Relaxed crystal structures

Ir3Cu5 (P63/mmc), relaxed in r2SCAN:
{"group": "P6_3/mmc", "cell": {"a": 5.274, "c": 8.499}, "sites": [["Ir", "6h", 0.834, 0.668, 0.25], ["Cu", "2a", 0, 0, 0], ["Cu", "2c", "1/3", "2/3", 0.25], ["Cu", "6g", 0.5, 0, 0]]}

Ir3Cu5 (P4/mmm), relaxed in r2SCAN:
{"group": "P4/mmm", "cell": {"a": 2.71, "c": 13.679}, "sites": [["Ir", "1a", 0, 0, 0], ["Ir", "2h", 0.5, 0.5, 0.1374], ["Cu", "2g", 0, 0, 0.269], ["Cu", "2h", 0.5, 0.5, 0.3845], ["Cu", "1b", 0, 0, 0.5]]}

Ir3Cu5 (R-3m), relaxed in r2SCAN:
{"group": "R-3m", "cell": {"a": 2.665, "c": 49.931}, "sites": [["Ir", "3a", 0, 0, 0], ["Ir", "6c", 0, 0, 0.3779], ["Cu", "6c", 0, 0, 0.1269], ["Cu", "6c", 0, 0, 0.246], ["Cu", "3b", 0, 0, 0.5]]}

Ir3Cu5 (P4/nmm), relaxed in r2SCAN:
{"group": "P4/nmm", "origin": 2, "cell": {"a": 2.702, "c": 137.554}, "sites": [["Ir", "2c", 0.25, 0.25, 0.007], ["Ir", "2c", 0.25, 0.25, 0.9789], ["Ir", "2c", 0.25, 0.25, 0.0351], ["Ir", "2c", 0.25, 0.25, 0.9509], ["Ir", "2c", 0.25, 0.25, 0.0632], ["Ir", "2c", 0.25, 0.25, 0.9228], ["Ir", "2c", 0.25, 0.25, 0.0912], ["Ir", "2c", 0.25, 0.25, 0.8947], ["Ir", "2c", 0.25, 0.25, 0.1193], ["Ir", "2c", 0.25, 0.25, 0.8666], ["Ir", "2c", 0.25, 0.25, 0.1474], ["Ir", "2c", 0.25, 0.25, 0.8386], ["Ir", "2c", 0.25, 0.25, 0.1755], ["Ir", "2c", 0.25, 0.25, 0.8104], ["Ir", "2c", 0.25, 0.25, 0.2032], ["Cu", "2c", 0.25, 0.25, 0.7836], ["Cu", "2c", 0.25, 0.25, 0.228], ["Cu", "2c", 0.25, 0.25, 0.7605], ["Cu", "2c", 0.25, 0.25, 0.2511], ["Cu", "2c", 0.25, 0.25, 0.7374], ["Cu", "2c", 0.25, 0.25, 0.2742], ["Cu", "2c", 0.25, 0.25, 0.7142], ["Cu", "2c", 0.25, 0.25, 0.2974], ["Cu", "2c", 0.25, 0.25, 0.691], ["Cu", "2c", 0.25, 0.25, 0.3205], ["Cu", "2c", 0.25, 0.25, 0.6679], ["Cu", "2c", 0.25, 0.25, 0.3437], ["Cu", "2c", 0.25, 0.25, 0.6447], ["Cu", "2c", 0.25, 0.25, 0.3669], ["Cu", "2c", 0.25, 0.25, 0.6216], ["Cu", "2c", 0.25, 0.25, 0.39], ["Cu", "2c", 0.25, 0.25, 0.5984], ["Cu", "2c", 0.25, 0.25, 0.4132], ["Cu", "2c", 0.25, 0.25, 0.5753], ["Cu", "2c", 0.25, 0.25, 0.4363], ["Cu", "2c", 0.25, 0.25, 0.5521], ["Cu", "2c", 0.25, 0.25, 0.4595], ["Cu", "2c", 0.25, 0.25, 0.5289], ["Cu", "2c", 0.25, 0.25, 0.4826], ["Cu", "2c", 0.25, 0.25, 0.5058]]}

Ir3Cu5 (P4/n), relaxed in r2SCAN:
{"group": "P4/n", "origin": 2, "cell": {"a": 5.477, "c": 13.678}, "sites": [["Ir", "4d", 0, 0, 0], ["Ir", "2c", 0.25, 0.25, 0.1331], ["Ir", "2c", 0.25, 0.25, 0.8599], ["Ir", "4f", 0.25, 0.75, 0.1335], ["Cu", "2c", 0.25, 0.25, 0.3092], ["Cu", "8g", 0.6347, 0.455, 0.2909], ["Cu", "2c", 0.25, 0.25, 0.57], ["Cu", "8g", 0.1491, 0.9457, 0.4323]]}

Ir3Cu5 (Cmmm), relaxed in r2SCAN:
{"group": "Cmmm", "cell": {"a": 7.438, "b": 7.373, "c": 3.714}, "sites": [["Ir", "2a", 0, 0, 0], ["Ir", "4h", 0.249, 0, 0.5], ["Cu", "2b", 0.5, 0, 0], ["Cu", "4e", 0.25, 0.25, 0], ["Cu", "4j", 0, 0.2579, 0.5]]}

Ir3Cu5 (P4132), relaxed in r2SCAN:
{"group": "P4_132", "cell": {"a": 7.409}, "sites": [["Ir", "12d", 0.125, 0.1231, 0.3731], ["Cu", "4a", 0.375, 0.375, 0.375], ["Cu", "4b", 0.875, 0.875, 0.875], ["Cu", "12d", 0.125, 0.8707, 0.1207]]}

Ir3Cu5 (R-3m), relaxed in r2SCAN:
{"group": "R-3m", "cell": {"a": 5.273, "c": 12.737}, "sites": [["Ir", "9e", 0.5, 0, 0], ["Cu", "3a", 0, 0, 0], ["Cu", "9d", 0.5, 0, 0.5], ["Cu", "3b", 0, 0, 0.5]]}
